Relaxed surfaces of NaFeAlH6 (P312)

Miller indices refer to the conventional cell with roughly a = 4.3 Å, c = 5.1 Å. A slab's termination, or an adsorbate's site, needn't be the most stable one. Unless it was free, the lattice is the bulk crystal's, which may come from another functional.

A (0001) slab (6 Al, 6 Fe, 36 H and 6 Na atoms), relaxed in r2SCAN+rVV10 with the first 20 atoms held:
54
Lattice="4.2626 0 0 0 7.383 0 0 0 29.8337" pbc="T T F"
Na 0 0 12.415
Na 2.131 3.691 12.415
H 3.613 1.418 13.93
H 1.229 2.42 13.93
H 3.684 3.546 13.93
H 1.481 5.109 13.93
H 3.36 6.111 13.93
H 1.553 7.237 13.93
Al 2.131 1.23 14.917
Fe 0 2.461 14.917
Al 0 4.922 14.917
Fe 2.131 6.152 14.917
H 0.65 1.418 15.903
H 3.034 2.42 15.903
H 0.579 3.546 15.903
H 2.781 5.109 15.903
H 0.903 6.111 15.903
H 2.71 7.237 15.903
Na 0 0 17.419
Na 2.131 3.691 17.419
Na 4.231 7.31 7.94
H 1.874 0.035 8.689
H 1.317 5.188 8.712
H 3.198 5.758 8.704
H 3.505 3.387 9.147
H 3.756 1.421 9.162
H 1.254 2.663 9.171
Fe 2.069 6.176 9.708
Al 4.228 4.869 9.846
Al 2.144 1.308 9.994
Fe 0.026 2.481 10.134
H 0.775 6.341 10.582
H 2.543 5.064 10.686
H 2.791 7.146 10.712
H 0.818 1.55 11.148
H 0.394 3.682 11.117
H 3.121 2.245 11.162
H 1.313 5.242 18.685
H 3.272 5.936 18.672
H 1.738 7.373 18.716
H 3.851 1.373 19.148
H 3.603 3.454 19.121
H 1.356 2.649 19.251
Fe 2.106 6.173 19.7
Al 4.249 5 19.84
Al 2.166 1.177 19.988
Fe 0.062 2.484 20.126
H 2.638 5.112 20.671
H 0.877 6.355 20.663
H 2.889 7.078 20.687
H 0.814 1.497 21.122
H 3.196 2.067 21.13
H 0.258 3.726 21.144
Na 2.163 3.618 21.894

A (0001) slab (3 Al, 3 Fe, 18 H and 3 Na atoms), relaxed in r2SCAN+rVV10 with the first 9 atoms held:
27
Lattice="4.2626 0 0 -2.1313 3.6915 0 0 0 28.318" pbc="T T F"
H -0.65 1.418 12.415
H 1.229 2.42 12.415
H -0.579 3.546 12.415
Al 2.131 1.23 13.401
Fe 0 2.461 13.401
H 0.65 1.418 14.388
H -1.229 2.42 14.388
H 0.579 3.546 14.388
Na 0 0 15.903
H -0.572 1.414 7.48
H 1.193 2.489 7.48
H -0.621 3.48 7.48
Al 2.131 1.23 8.328
Fe 0 2.461 8.507
H 0.779 1.531 9.5
H -1.195 2.251 9.5
H 0.416 3.601 9.5
Na 0 0 10.797
H -0.616 1.397 17.542
H 1.23 2.46 17.542
H -0.614 3.526 17.542
Al 2.131 1.23 18.479
Fe 0 2.461 18.532
H 0.678 1.43 19.511
H -1.232 2.39 19.511
H 0.554 3.564 19.511
Na 0 0 20.968
